Relaxed surfaces of ZnGaPS (R3m)

Miller indices refer to the conventional cell with roughly a = 3.9 Å, c = 19.0 Å. A slab's termination, or an adsorbate's site, needn't be the most stable one. Unless it was free, the lattice is the bulk crystal's, which may come from another functional.

A (01-18) slab (7 Ga, 7 P, 7 S and 7 Zn atoms), relaxed in r2SCAN+rVV10 with the first 12 atoms held:
28
Lattice="3.8212 0 0 0 10.8198 0 0 0 25.4757" pbc="T T F"
S 0 1.363 10.8
Zn 1.911 2.748 10.847
P 0 6.797 10.834
Ga 1.911 8.129 10.805
P 1.911 4.098 12.748
Ga 0 5.43 12.72
S 1.911 9.484 12.714
Zn 0 0.05 12.761
Ga 1.911 2.731 14.634
S 0 6.785 14.629
P 0 1.399 14.663
Zn 1.911 8.17 14.676
P 0 1.292 6.834
S 0 6.64 6.828
Zn 1.911 7.752 7.374
Ga 1.911 2.388 7.451
Ga 0 0.006 8.834
S 1.911 4.111 8.914
Zn 0 5.536 8.851
P 1.911 9.494 8.9
S 1.911 4.137 16.508
Ga 0 0.021 16.584
P 1.911 9.513 16.593
Zn 0 5.55 16.698
Zn 1.911 2.428 17.999
Ga 1.911 7.766 18.126
S 0 1.338 18.533
P 0 6.656 18.746

A (11-20) slab (7 Ga, 7 P, 7 S and 7 Zn atoms), relaxed in r2SCAN+rVV10:
28
Lattice="6.6184 0 0 2.2061 6.2606 0 0 0 25.4035" pbc="T T F"
P 6.719 2.413 6.715
S 4.395 5.396 6.908
Zn 0.208 0.219 7.395
Ga 4.702 3.208 7.392
Ga 7.639 3.052 8.775
Zn 5.462 6.206 8.829
P 3.231 2.276 8.887
S 7.666 5.397 8.909
P 6.583 2.318 10.763
Ga 4.36 3.033 10.808
S 4.36 5.378 10.785
Zn 8.777 6.241 10.819
P 3.244 2.282 12.702
Ga 7.661 3.053 12.702
S 7.666 5.394 12.702
Zn 5.45 6.209 12.702
P 6.583 2.318 14.641
Ga 4.36 3.033 14.595
S 4.36 5.378 14.618
Zn 8.777 6.241 14.584
P 3.231 2.276 16.517
S 7.666 5.397 16.494
Ga 7.639 3.052 16.628
Zn 5.462 6.206 16.575
Zn 0.208 0.219 18.009
Ga 4.702 3.208 18.011
S 4.395 5.396 18.496
P 6.719 2.413 18.688

A (10-14) slab (12 Ga, 12 P, 12 S and 12 Zn atoms), relaxed in r2SCAN+rVV10 with the first 20 atoms held:
48
Lattice="7.6423 0 0 0 7.6592 0 0 0 30.1991" pbc="T T F"
Zn 0 3.815 12.38
Zn 3.821 3.815 12.38
Ga 0 7.603 12.409
Ga 3.821 7.603 12.409
P 1.911 7.628 13.741
P 5.732 7.628 13.741
S 1.911 3.764 13.765
S 5.732 3.764 13.765
Ga 1.911 1.85 15.114
Ga 5.732 1.85 15.114
Zn 1.911 5.722 15.085
Zn 5.732 5.722 15.085
P 0 1.875 16.446
P 3.821 1.875 16.446
S 0 5.67 16.47
S 3.821 5.67 16.47
Ga 0 3.756 17.819
Ga 3.821 3.756 17.819
Zn 0 7.628 17.79
Zn 3.821 7.628 17.79
Ga 3.821 3.802 8.016
Zn 0 7.656 8.124
P 1.652 3.817 8.183
P 5.99 3.817 8.183
S 2.113 7.621 8.342
S 5.529 7.621 8.342
Zn 1.929 1.971 9.665
Zn 5.713 1.971 9.665
Ga 1.924 5.647 9.684
Ga 5.719 5.647 9.684
P 0 5.722 11.027
P 3.821 5.71 11.047
S 0 1.859 11.06
S 3.821 1.869 11.084
P 1.908 3.793 19.154
P 5.734 3.793 19.154
S 1.918 7.559 19.176
S 5.724 7.559 19.176
Zn 1.806 1.87 20.465
Zn 5.836 1.87 20.465
Ga 1.824 5.654 20.577
Ga 5.818 5.654 20.577
S 0 1.603 21.94
S 3.821 1.998 21.893
P 3.821 5.422 21.953
P 0 5.927 22.035
Ga 3.821 7.564 22.132
Zn 0 3.74 22.202

A (0 1 -1 11) slab (7 Ga, 7 P, 7 S and 7 Zn atoms), relaxed in r2SCAN+rVV10 with the first 12 atoms held:
28
Lattice="3.8212 0 0 1.9106 13.6537 0 0 0 23.9982" pbc="T T F"
S 1.911 13.13 10.005
Zn 1.911 0.841 10.246
P 3.821 4.851 10.801
Ga 1.911 6.174 10.959
S 3.821 10.189 11.522
Zn 1.911 11.554 11.763
P 1.911 1.911 12.318
Ga 3.821 3.233 12.476
S 1.911 7.248 13.039
Zn 3.821 8.613 13.28
P 1.911 12.623 13.835
Ga 1.911 0.293 13.993
S 3.821 5.154 6.923
Zn 1.911 6.124 7.563
P 3.821 10.638 7.551
Ga 1.911 11.632 8.31
S 1.911 2.265 8.497
Zn 3.821 3.56 8.662
P 1.911 7.762 9.254
Ga 3.821 9.067 9.323
S 3.821 4.325 14.586
Zn 1.911 5.697 14.858
Ga 1.911 10.796 15.15
P 3.821 9.609 15.498
Zn 3.821 2.414 15.794
S 1.911 1.242 16.163
Ga 3.821 7.592 16.688
P 1.911 6.441 17.113

A (11-29) slab (8 Ga, 8 P, 8 S and 8 Zn atoms), relaxed in r2SCAN+rVV10 with the first 12 atoms held:
32
Lattice="6.6184 0 0 -1.1031 8.4881 0 0 0 25.8836" pbc="T T F"
Zn 2.206 4.62 11.198
P 5.515 7.63 11.363
Ga 3.309 8.181 11.868
S 1.103 2.71 12.039
Zn 5.515 3.33 12.607
P 2.206 6.34 12.772
Ga 0 6.891 13.277
S 4.412 1.42 13.449
Zn 2.206 2.04 14.016
P 5.515 5.05 14.181
Ga 3.309 5.601 14.686
S 1.103 0.13 14.858
S 4.425 6.273 7.746
Zn 5.083 8.311 7.93
P 0.159 1.909 8.396
Zn 2.507 6.863 8.841
S 1.15 5.134 9.179
Ga 4.771 2.116 9.435
Zn 5.683 5.886 9.763
P 3.283 0.426 9.9
Ga 1.056 1.029 10.435
S 4.436 4.004 10.633
Zn 5.477 0.556 15.352
P 2.148 3.755 15.591
Ga -0.019 4.543 16.198
S 3.338 7.254 16.294
P 5.44 2.483 16.822
Zn 1.141 7.682 16.859
Ga 3.168 2.575 17.276
S 0.001 5.996 17.833
Ga 0.393 1.599 18.108
P 2.39 0.947 18.685
